Relaxed structures from a DFT study of one Mg atom on free-standing monolayer h-BN with a four-atom hole (one B and its three neighbours)

They can include metastable forms and reference structures, such as a clean host or a free molecule. Learned potentials proposed many of the starting structures, and made any amorphous part.

A slab (B35MgN33), relaxed in r2SCAN+rVV10:
69
Lattice="14.9964 0 0 -7.4982 12.9873 0 0 0 14" pbc="T T F"
N 2.272 1.304 5.663
N 12.721 1.304 5.663
N 4.927 1.426 5.66
N 7.496 1.441 5.66
N 10.066 1.426 5.66
B -1.004 2.122 5.694
B 1.001 2.122 5.694
B 3.613 2.083 5.666
B 8.779 2.15 5.665
B 11.38 2.083 5.666
B 6.214 2.15 5.665
N 3.7 3.55 5.677
N 11.293 3.55 5.676
N -1.22 3.571 5.684
N 1.216 3.571 5.685
N 6.233 3.597 5.673
N 8.76 3.597 5.673
B -2.473 4.294 5.679
B -0.002 4.336 5.679
B 2.47 4.294 5.68
B 4.97 4.303 5.677
B 7.496 4.326 5.676
B 10.023 4.303 5.676
N -2.498 5.753 5.674
N -0.002 5.772 5.673
N 2.495 5.753 5.675
N 4.998 5.769 5.679
N 7.496 5.785 5.68
N 9.995 5.769 5.678
B -1.255 6.487 5.67
B 1.251 6.487 5.671
B 3.747 6.49 5.675
B 6.253 6.525 5.68
B 8.74 6.525 5.679
B 11.246 6.49 5.674
N -3.764 7.944 5.67
N -1.255 7.932 5.663
N 1.251 7.932 5.663
N 3.76 7.944 5.671
N 6.271 8.003 5.679
N 8.722 8.003 5.679
B -5.014 8.694 5.673
B -2.506 8.654 5.663
B -0.002 8.655 5.659
B 2.503 8.654 5.664
B 5.011 8.694 5.675
B 7.496 8.811 5.679
N -5.016 10.142 5.67
N -2.5 10.097 5.656
N -0.002 10.102 5.653
N 2.497 10.097 5.658
N 5.012 10.142 5.671
N 7.496 10.369 5.677
B -3.743 10.815 5.659
B -1.253 10.824 5.653
B 1.249 10.824 5.654
B 3.74 10.815 5.661
B -6.161 11.051 5.674
B 6.157 11.051 5.674
N -3.795 12.253 5.653
N -1.266 12.268 5.652
N 1.263 12.268 5.652
N 3.791 12.253 5.654
B -5.151 12.792 5.662
B 5.148 12.792 5.662
B -2.54 12.977 5.654
B -0.002 12.984 5.655
B 2.537 12.977 5.654
Mg -0.002 1.098 8.348

A slab (B35MgN33), relaxed in r2SCAN+rVV10:
69
Lattice="14.9964 0 0 -7.4982 12.9873 0 0 0 14" pbc="T T F"
B 7.497 -0.001 5.762
N 2.273 1.312 5.769
N 12.72 1.312 5.773
N 4.927 1.429 5.771
N 7.497 1.443 5.77
N 10.066 1.429 5.772
B -1.01 2.126 5.793
B 1.008 2.127 5.787
B 3.615 2.087 5.773
B 11.379 2.087 5.781
B 6.214 2.152 5.775
B 8.779 2.152 5.778
N -1.22 3.572 5.804
N 1.217 3.572 5.79
N 3.701 3.553 5.777
N 6.234 3.599 5.781
N 8.76 3.599 5.79
N 11.292 3.553 5.797
B -2.475 4.297 5.805
B -0.002 4.337 5.798
B 2.472 4.297 5.782
B 4.971 4.306 5.78
B 7.497 4.328 5.789
B 10.022 4.306 5.799
N -2.498 5.755 5.808
N -0.002 5.772 5.794
N 2.495 5.755 5.777
N 4.998 5.771 5.779
N 7.497 5.787 5.792
N 9.995 5.771 5.806
B -1.255 6.489 5.798
B 1.251 6.489 5.78
B 3.747 6.493 5.773
B 6.253 6.527 5.783
B 8.74 6.527 5.8
B 11.246 6.493 5.807
N -3.764 7.946 5.804
N -1.255 7.934 5.787
N 1.251 7.934 5.767
N 3.76 7.946 5.764
N 6.27 8.003 5.778
N 8.723 8.004 5.797
B -5.015 8.696 5.801
B -2.506 8.656 5.793
B -0.002 8.657 5.771
B 2.503 8.656 5.76
B 5.011 8.696 5.769
B 7.496 8.811 5.784
N -5.015 10.145 5.797
N -2.5 10.1 5.784
N -0.002 10.104 5.76
N 2.497 10.1 5.752
N 5.012 10.145 5.765
N 7.496 10.361 5.775
B -3.744 10.818 5.788
B -1.253 10.827 5.769
B 1.249 10.827 5.754
B 3.74 10.818 5.758
B -6.162 11.05 5.79
B 6.159 11.049 5.775
N -3.796 12.256 5.78
N -1.267 12.271 5.765
N 1.263 12.271 5.755
N 3.793 12.256 5.761
B -5.153 12.797 5.782
B 5.149 12.797 5.774
B -2.541 12.979 5.772
B 2.538 12.979 5.762
Mg 0.036 0.049 8.248
